Relaxed structures: P63/mmc AgAlO2(10-10) on F-43m InP(100)

2 cells of AgAlO2(10-10) on 4 of InP(100), with [1-210] along [001]; the film is strained by +2.6% and −3.7% in the plane and +0.4% along its normal. The learned potential PET-MAD placed the film on the substrate, for up to three pairs of terminations. DFT then relaxed up to 6 Å on each side of the interface, with the rest of the substrate held and the rest of the film rigid, and the same atoms of each slab alone.

The interface (32 Ag, 32 Al, 32 In, 64 O and 32 P atoms), relaxed in r2SCAN+rVV10:
192
Lattice="4.162 4.162 0 -8.3241 8.3241 0 0 0 57.6" pbc="T T F"
In -0.001 0.005 7.289
In -4.163 4.167 7.289
P 0.001 2.387 7.497
P 0.001 5.946 7.495
P -4.161 6.549 7.497
P -4.161 10.108 7.495
In -2.08 6.242 9.05
In -6.242 10.404 9.05
In 2.078 6.243 9.05
In -2.084 10.405 9.05
P -2.088 4.161 10.538
P 2.088 4.16 10.538
P -6.25 8.323 10.538
P -2.074 8.322 10.538
In 0 0 12.001
In -4.162 4.162 12.001
In 0 4.162 12.001
In -4.162 8.324 12.001
P 0 2.081 13.473
P -4.162 6.243 13.473
P 0 6.243 13.473
P -4.162 10.405 13.473
In -2.081 2.081 14.944
In 2.081 2.081 14.944
In -6.243 6.243 14.944
In -2.081 6.243 14.944
P -2.081 4.162 16.416
P 2.081 4.162 16.416
P -6.243 8.324 16.416
P -2.081 8.324 16.416
In 0 0 17.887
In -4.162 4.162 17.887
In 0 4.162 17.887
In -4.162 8.324 17.887
P 0 2.081 19.359
P -4.162 6.243 19.359
P 0 6.243 19.359
P -4.162 10.405 19.359
In -2.081 2.081 20.83
In 2.081 2.081 20.83
In -6.243 6.243 20.83
In -2.081 6.243 20.83
P -2.081 4.162 22.302
P 2.081 4.162 22.302
P -6.243 8.324 22.302
P -2.081 8.324 22.302
In 0 0 23.773
In -4.162 4.162 23.773
In 0 4.162 23.773
In -4.162 8.324 23.773
P 0.087 6.23 25.196
P -4.24 6.257 25.205
P 0.03 2.089 25.287
P -4.192 10.399 25.289
In -2.071 6.248 26.487
In 2.114 6.167 26.776
In -6.274 6.355 26.773
In 2.078 2.092 26.859
P -2.337 4.258 28.063
P -1.786 8.241 28.07
P 2.355 4.174 28.432
P -6.508 8.334 28.434
In -0.033 4.369 28.84
In -4.109 8.177 28.817
Ag -4.002 4.621 29.836
Ag -1.754 6.602 30.086
O -0.45 4.92 30.927
O -3.572 8.014 30.925
O -2.614 2.899 31.035
O -5.495 5.827 31.046
Al -1.119 3.428 31.893
Al 1.055 5.544 31.879
Al -5.036 7.373 31.894
Al -2.88 9.477 31.876
Ag 0.089 0.205 32.565
Ag 2.161 2.294 32.565
O 0.709 3.734 32.622
O -6.798 7.084 32.63
O -4.714 9.179 32.649
O -1.346 1.645 32.661
Ag -3.044 5.414 33.402
Ag -0.949 7.489 33.4
O -1.611 3.995 33.545
O 0.467 6.055 33.534
O -4.459 6.851 33.541
O -2.383 8.91 33.533
Al -1.984 2.273 34.349
Al 0.098 4.357 34.338
Al -6.167 6.463 34.347
Al -4.092 8.553 34.342
Ag 1.124 1.25 35.126
Ag 3.208 3.33 35.125
O -0.311 2.686 35.157
O 1.77 4.763 35.158
O -5.766 8.138 35.158
O -3.676 10.222 35.156
O -2.636 2.927 35.99
Ag -4.077 4.37 35.96
O -0.555 5.01 35.99
O -5.517 5.813 35.991
Ag -1.997 6.453 35.957
O -3.438 7.897 35.991
Al -0.956 3.33 36.823
Al 1.125 5.41 36.823
Al -5.117 7.494 36.825
Al -3.036 9.575 36.825
Ag 0.083 0.207 37.659
O -1.354 1.649 37.657
Ag 2.164 2.288 37.659
O 0.727 3.73 37.657
O -6.799 7.095 37.658
O -4.718 9.176 37.658
O -1.597 3.971 38.483
Ag -3.038 5.41 38.48
O 0.484 6.052 38.483
O -4.474 6.854 38.486
Ag -0.957 7.491 38.48
O -2.393 8.935 38.486
Al -1.997 2.289 39.317
Al 0.084 4.37 39.317
Al -6.158 6.454 39.319
Al -4.077 8.534 39.319
Ag 1.123 1.247 40.153
O -0.314 2.689 40.151
Ag 3.204 3.328 40.153
O 1.767 4.77 40.151
O -5.758 8.136 40.152
O -3.677 10.217 40.152
O -2.638 2.931 40.977
Ag -4.079 4.37 40.975
O -0.557 5.012 40.977
O -5.515 5.814 40.98
Ag -1.998 6.451 40.975
O -3.433 7.895 40.98
Al -0.956 3.33 41.811
Al 1.125 5.41 41.811
Al -5.117 7.494 41.813
Al -3.036 9.575 41.813
Ag 0.083 0.207 42.647
O -1.354 1.649 42.645
Ag 2.164 2.288 42.647
O 0.727 3.73 42.645
O -6.799 7.095 42.647
O -4.718 9.176 42.647
O -1.597 3.971 43.472
Ag -3.038 5.41 43.469
O 0.484 6.052 43.472
O -4.474 6.854 43.474
Ag -0.957 7.491 43.469
O -2.393 8.935 43.474
Al -1.997 2.289 44.305
Al 0.084 4.37 44.305
Al -6.158 6.454 44.307
Al -4.077 8.534 44.307
O -0.319 2.692 45.131
O 1.762 4.773 45.131
O -5.754 8.131 45.132
O -3.673 10.212 45.132
Ag 1.127 1.251 45.155
Ag 3.208 3.332 45.155
O -2.645 2.939 45.961
Ag -4.076 4.373 45.986
O -0.564 5.02 45.961
O -5.508 5.805 45.964
Ag -1.995 6.454 45.986
O -3.427 7.886 45.964
Al -0.974 3.346 46.79
Al 1.107 5.427 46.79
Al -5.102 7.479 46.792
Al -3.021 9.56 46.792
O -1.352 1.644 47.569
O 0.728 3.725 47.569
O -6.804 7.101 47.57
O -4.723 9.182 47.57
Ag 0.085 0.212 47.669
Ag 2.166 2.293 47.669
O -1.593 3.966 48.509
Ag -3.036 5.416 48.517
O 0.488 6.047 48.509
O -4.485 6.86 48.513
Ag -0.955 7.497 48.517
O -2.404 8.941 48.513
Al -1.865 2.156 49.258
Al 0.216 4.237 49.258
Al -6.294 6.59 49.261
Al -4.213 8.671 49.261
O -0.349 2.719 50.118
O 1.732 4.8 50.118
O -5.731 8.108 50.121
O -3.65 10.189 50.121
Ag 1.126 1.254 50.309
Ag 3.207 3.335 50.309

The strained slab of P63/mmc AgAlO2(10-10) alone (32 Ag, 32 Al and 64 O atoms), relaxed in r2SCAN+rVV10:
128
Lattice="4.162 4.162 0 -8.3241 8.3241 0 0 0 33.6" pbc="T T F"
Ag -4.077 4.378 7.064
Ag -1.996 6.459 7.064
O -2.609 2.907 7.244
O -0.528 4.988 7.244
O -5.546 5.847 7.246
O -3.465 7.928 7.245
Al -1.091 3.47 8.104
Al 0.99 5.551 8.104
Al -4.982 7.364 8.106
Al -2.901 9.445 8.106
Ag 0.086 0.215 8.835
O -1.357 1.655 8.846
Ag 2.167 2.296 8.835
O 0.723 3.737 8.846
O -6.796 7.097 8.849
O -4.715 9.178 8.849
Ag -3.036 5.417 9.689
Ag -0.955 7.498 9.689
O -1.602 3.981 9.784
O 0.479 6.062 9.784
O -4.47 6.853 9.786
O -2.389 8.934 9.786
Al -1.979 2.277 10.571
Al 0.102 4.358 10.571
Al -6.174 6.476 10.573
Al -4.093 8.556 10.573
Ag 1.126 1.254 11.378
O -0.307 2.686 11.392
Ag 3.207 3.335 11.378
O 1.775 4.766 11.392
O -5.765 8.148 11.394
O -3.684 10.229 11.394
O -2.633 2.93 12.225
Ag -4.077 4.375 12.208
O -0.553 5.011 12.226
O -5.519 5.82 12.227
Ag -1.996 6.456 12.208
O -3.438 7.901 12.227
Al -0.956 3.334 13.058
Al 1.125 5.415 13.058
Al -5.116 7.498 13.06
Al -3.035 9.579 13.06
Ag 0.084 0.211 13.894
O -1.353 1.653 13.892
Ag 2.165 2.292 13.894
O 0.728 3.734 13.892
O -6.798 7.099 13.893
O -4.717 9.18 13.893
O -1.597 3.975 14.719
Ag -3.038 5.414 14.716
O 0.484 6.056 14.719
O -4.473 6.858 14.721
Ag -0.957 7.495 14.716
O -2.392 8.94 14.721
Al -1.996 2.293 15.552
Al 0.085 4.374 15.552
Al -6.157 6.457 15.554
Al -4.076 8.539 15.554
Ag 1.124 1.251 16.388
O -0.313 2.693 16.387
Ag 3.205 3.332 16.388
O 1.768 4.774 16.387
O -5.757 8.14 16.388
O -3.676 10.221 16.388
O -2.637 2.935 17.213
Ag -4.078 4.374 17.21
O -0.556 5.016 17.213
O -5.514 5.818 17.215
Ag -1.997 6.455 17.21
O -3.433 7.899 17.215
Al -0.956 3.334 18.046
Al 1.125 5.415 18.046
Al -5.116 7.498 18.048
Al -3.035 9.579 18.048
Ag 0.084 0.211 18.883
O -1.353 1.653 18.881
Ag 2.165 2.292 18.883
O 0.728 3.734 18.881
O -6.798 7.099 18.882
O -4.717 9.18 18.882
O -1.597 3.975 19.707
Ag -3.038 5.414 19.704
O 0.484 6.056 19.707
O -4.473 6.858 19.709
Ag -0.957 7.495 19.704
O -2.392 8.94 19.709
Al -1.996 2.293 20.541
Al 0.085 4.374 20.541
Al -6.157 6.457 20.543
Al -4.076 8.539 20.543
Ag 1.127 1.255 21.39
O -0.319 2.696 21.366
Ag 3.208 3.336 21.39
O 1.762 4.777 21.366
O -5.753 8.135 21.367
O -3.672 10.216 21.367
O -2.645 2.943 22.196
Ag -4.075 4.377 22.221
O -0.564 5.024 22.196
O -5.507 5.809 22.199
Ag -1.994 6.458 22.221
O -3.426 7.89 22.199
Al -0.973 3.35 23.025
Al 1.108 5.431 23.025
Al -5.101 7.483 23.027
Al -3.02 9.564 23.027
O -1.352 1.648 23.804
O 0.729 3.729 23.804
O -6.803 7.105 23.805
O -4.722 9.186 23.805
Ag 0.085 0.216 23.905
Ag 2.166 2.297 23.905
O -1.592 3.97 24.745
O 0.489 6.051 24.745
O -4.484 6.864 24.748
O -2.403 8.945 24.748
Ag -3.036 5.42 24.752
Ag -0.955 7.501 24.752
Al -1.865 2.16 25.493
Al 0.217 4.241 25.493
Al -6.293 6.594 25.496
Al -4.212 8.675 25.496
O -0.348 2.723 26.353
O 1.733 4.804 26.353
O -5.73 8.112 26.356
O -3.649 10.193 26.356
Ag 1.126 1.258 26.544
Ag 3.207 3.339 26.544

The interface (32 Ag, 32 Al, 32 In, 64 O and 32 P atoms), relaxed in r2SCAN+rVV10:
192
Lattice="4.162 4.162 0 -8.3241 8.3241 0 0 0 57.6" pbc="T T F"
P 0.004 6.188 6.683
P -4.158 10.35 6.683
In -1.606 6.25 8.505
In 1.603 6.253 8.515
In -5.768 10.412 8.505
In -2.56 10.415 8.515
P -2.086 4.17 9.916
P 2.081 4.167 9.913
P -6.248 8.332 9.916
P -2.081 8.329 9.913
In -0.003 0.025 11.412
In -0.002 4.137 11.408
In -4.165 4.187 11.412
In -4.164 8.3 11.408
P 0 2.081 12.876
P -4.162 6.243 12.876
P 0 6.243 12.876
P -4.162 10.405 12.876
In -2.081 2.081 14.348
In 2.081 2.081 14.348
In -6.243 6.243 14.348
In -2.081 6.243 14.348
P -2.081 4.162 15.819
P 2.081 4.162 15.819
P -6.243 8.324 15.819
P -2.081 8.324 15.819
In 0 0 17.291
In -4.162 4.162 17.291
In 0 4.162 17.291
In -4.162 8.324 17.291
P 0 2.081 18.762
P -4.162 6.243 18.762
P 0 6.243 18.762
P -4.162 10.405 18.762
In -2.081 2.081 20.234
In 2.081 2.081 20.234
In -6.243 6.243 20.234
In -2.081 6.243 20.234
P -2.081 4.162 21.705
P 2.081 4.162 21.705
P -6.243 8.324 21.705
P -2.081 8.324 21.705
In 0 0 23.177
In -4.162 4.162 23.177
In 0 4.162 23.177
In -4.162 8.324 23.177
P 0 2.081 24.648
P -4.162 6.243 24.648
P 0 6.243 24.648
P -4.162 10.405 24.648
In -6.219 6.335 26.039
In 2.042 2.114 26.116
In -2.05 6.178 26.148
In 2.055 6.225 26.185
P -2.122 8.39 27.45
P -6.277 8.341 27.542
P 1.993 4.127 27.691
P -2.072 4.123 27.766
In -4.32 4.767 28.894
In -4.202 9.112 28.856
In -4.16 11.954 29.027
In 0.027 3.444 29.229
P -3.532 6.97 30.086
P 0.08 1.377 30.63
Ag -1.653 5.759 30.569
O -0.466 4.239 31.359
O -4.045 7.281 31.643
Ag -0.224 7.948 31.56
O 1.262 6.493 31.669
O -1.839 9.354 31.697
Ag -6.469 9.785 32.174
Al -1.202 2.68 32.417
Al 0.79 4.886 32.541
Al -5.521 6.735 32.615
Al -3.367 8.862 32.611
Ag -4.491 12.031 33.171
O 0.462 3.134 33.319
O 2.465 5.183 33.32
O -5.103 8.534 33.322
O -3.06 10.599 33.327
O -1.902 3.382 34.073
Ag -3.369 4.783 34.074
O 0.121 5.48 34.143
Ag -1.328 6.866 34.078
O -4.864 6.182 34.207
O -2.783 8.264 34.209
Al -0.234 3.741 34.939
Al 1.821 5.866 34.967
Al -4.502 7.924 35.011
Al -2.407 9.989 35.034
Ag -7.587 8.976 35.718
Ag -5.523 11.046 35.727
O -0.686 2.092 35.8
O 1.401 4.189 35.807
O -6.169 7.518 35.797
O -4.085 9.603 35.803
O -0.937 4.414 36.609
Ag -2.383 5.845 36.609
O 1.145 6.509 36.615
O -3.836 7.281 36.641
Ag -0.302 7.932 36.612
O -1.752 9.361 36.652
Al -1.352 2.733 37.463
Al 0.729 4.814 37.463
Al -5.512 6.897 37.465
Al -3.432 8.979 37.465
O 0.331 3.133 38.297
O 2.412 5.214 38.297
O -5.113 8.58 38.298
Ag -6.556 10.015 38.299
O -3.032 10.661 38.298
Ag -4.474 12.096 38.299
O -1.993 3.375 39.123
Ag -3.434 4.814 39.121
O 0.088 5.456 39.123
O -4.869 6.258 39.126
Ag -1.353 6.895 39.121
O -2.788 8.339 39.126
Al -0.311 3.774 39.957
Al 1.77 5.855 39.957
Al -4.472 7.938 39.959
Al -2.391 10.019 39.959
O -0.709 2.093 40.791
O 1.372 4.174 40.791
O -6.154 7.539 40.792
Ag -7.596 8.975 40.793
O -4.072 9.62 40.792
Ag -5.515 11.056 40.793
O -0.952 4.415 41.617
Ag -2.393 5.854 41.615
O 1.129 6.496 41.617
O -3.829 7.298 41.62
Ag -0.312 7.935 41.615
O -1.748 9.379 41.62
Al -1.352 2.733 42.451
Al 0.729 4.814 42.451
Al -5.512 6.897 42.453
Al -3.432 8.979 42.453
O 0.331 3.133 43.285
O 2.412 5.214 43.285
O -5.113 8.58 43.287
Ag -6.556 10.015 43.287
O -3.032 10.661 43.287
Ag -4.474 12.096 43.287
O -1.993 3.375 44.112
Ag -3.434 4.814 44.109
O 0.088 5.456 44.112
O -4.869 6.258 44.114
Ag -1.353 6.895 44.109
O -2.788 8.339 44.114
Al -0.311 3.774 44.945
Al 1.77 5.855 44.945
Al -4.472 7.938 44.947
Al -2.391 10.019 44.947
O -0.715 2.095 45.771
O 1.366 4.176 45.771
O -6.149 7.535 45.772
Ag -7.593 8.979 45.795
O -4.069 9.616 45.772
Ag -5.512 11.06 45.795
O -0.96 4.424 46.601
Ag -2.391 5.857 46.626
O 1.121 6.505 46.601
O -3.823 7.289 46.604
Ag -0.31 7.939 46.626
O -1.742 9.37 46.604
Al -1.369 2.75 47.43
Al 0.712 4.831 47.43
Al -5.497 6.883 47.432
Al -3.416 8.964 47.432
O 0.333 3.129 48.209
O 2.414 5.21 48.209
O -5.118 8.586 48.21
O -3.037 10.667 48.21
Ag -6.554 10.02 48.31
Ag -4.473 12.101 48.31
O -1.988 3.37 49.15
O 0.093 5.451 49.15
Ag -3.432 4.82 49.157
O -4.88 6.264 49.153
Ag -1.351 6.901 49.157
O -2.799 8.345 49.153
Al -0.18 3.64 49.898
Al 1.901 5.721 49.898
Al -4.608 8.075 49.901
Al -2.527 10.156 49.901
O -0.744 2.122 50.758
O 1.337 4.203 50.758
O -6.126 7.511 50.761
O -4.045 9.592 50.761
Ag -7.594 8.982 50.949
Ag -5.513 11.063 50.949
